Relaxed crystal structures

TiCrGe (P-62m), no spin, relaxed in r2SCAN:
{"group": "P-62m", "cell": {"a": 6.716, "c": 3.258}, "sites": [["Cr", "3f", 0.2627, 0, 0], ["Ti", "3g", 0.6102, 0, 0.5], ["Ge", "2c", "1/3", "2/3", 0], ["Ge", "1b", 0, 0, 0.5]]}

Ti4MoGeB2 (I4/mcm), relaxed in r2SCAN:
{"group": "I4/mcm", "cell": {"a": 6.097, "c": 11.548}, "sites": [["Ti", "16l", 0.1757, 0.6757, 0.1293], ["Mo", "4c", 0, 0, 0], ["Ge", "4a", 0, 0, 0.25], ["B", "8h", 0.3918, 0.8918, 0]]}

Ti5Mo5Ge2B4 (I4), relaxed in r2SCAN:
{"group": "I4", "cell": {"a": 6.05, "c": 11.348}, "sites": [["Ti", "8c", 0.1671, 0.6687, 0.135], ["Mo", "8c", 0.1658, 0.6683, 0.8632], ["Mo", "2a", 0, 0, -0.0048], ["Ti", "2a", 0, 0, 0.4924], ["Ge", "2a", 0, 0, 0.2483], ["Ge", "2a", 0, 0, 0.7447], ["B", "8c", 0.3852, 0.883, -0.0015]]}

Ti5Mo5Ge2B4 (Cm), relaxed in r2SCAN:
{"group": "Cm", "cell": {"a": 8.566, "b": 8.549, "c": 7.117, "beta": 126.84}, "sites": [["Ti", "2a", 0.303, 0, 0.27], ["Ti", "2a", 0.9659, 0, 0.2754], ["Ti", "4b", 0.1371, 0.3314, 0.2783], ["Ti", "2a", 0.6964, 0, 0.7338], ["Mo", "2a", 0.0349, 0, 0.7344], ["Mo", "4b", 0.8667, 0.3309, 0.7369], ["Mo", "4b", 0.2467, 0.2501, -0.0013], ["Ge", "4b", -0.001, 0.2507, 0.5013], ["B", "2a", 0.3868, 0, 0.0047], ["B", "2a", 0.6141, 0, 0.0058], ["B", "4b", 0, 0.1149, 0.0037]]}

Ti2TaGeB4 (P3m1), relaxed in r2SCAN:
{"group": "P3m1", "cell": {"a": 3.05, "c": 10.538}, "sites": [["Ti", "1a", 0, 0, 0], ["Ta", "1a", 0, 0, 0.3064], ["Ti", "1a", 0, 0, 0.6998], ["B", "1b", "1/3", "2/3", 0.1519], ["B", "1c", "2/3", "1/3", 0.1515], ["B", "1b", "1/3", "2/3", 0.8474], ["B", "1c", "2/3", "1/3", 0.8458], ["Ge", "1b", "1/3", "2/3", 0.5064]]}

TiFeGe (P-62m), no spin, relaxed in r2SCAN:
{"group": "P-62m", "cell": {"a": 6.262, "c": 3.574}, "sites": [["Fe", "3f", 0.2438, 0, 0], ["Ti", "3g", 0.5791, 0, 0.5], ["Ge", "2c", "1/3", "2/3", 0], ["Ge", "1b", 0, 0, 0.5]]}

Ti5Mo5Ge2B4 (Cm), relaxed in PBE:
{"group": "Cm", "cell": {"a": 8.589, "b": 8.57, "c": 7.147, "beta": 126.78}, "sites": [["Ti", "2a", 0.303, 0, 0.27], ["Ti", "2a", 0.9664, 0, 0.275], ["Ti", "4b", 0.1372, 0.3316, 0.2778], ["Ti", "2a", 0.6969, 0, 0.7344], ["Mo", "2a", 0.036, 0, 0.7355], ["Mo", "4b", 0.8674, 0.3307, 0.7377], ["Mo", "4b", 0.2475, 0.2503, -0.0006], ["Ge", "4b", -0.0006, 0.2507, 0.5014], ["B", "2a", 0.3869, 0, 0.0045], ["B", "2a", 0.6143, 0, 0.0055], ["B", "4b", 0.0003, 0.115, 0.0033]]}
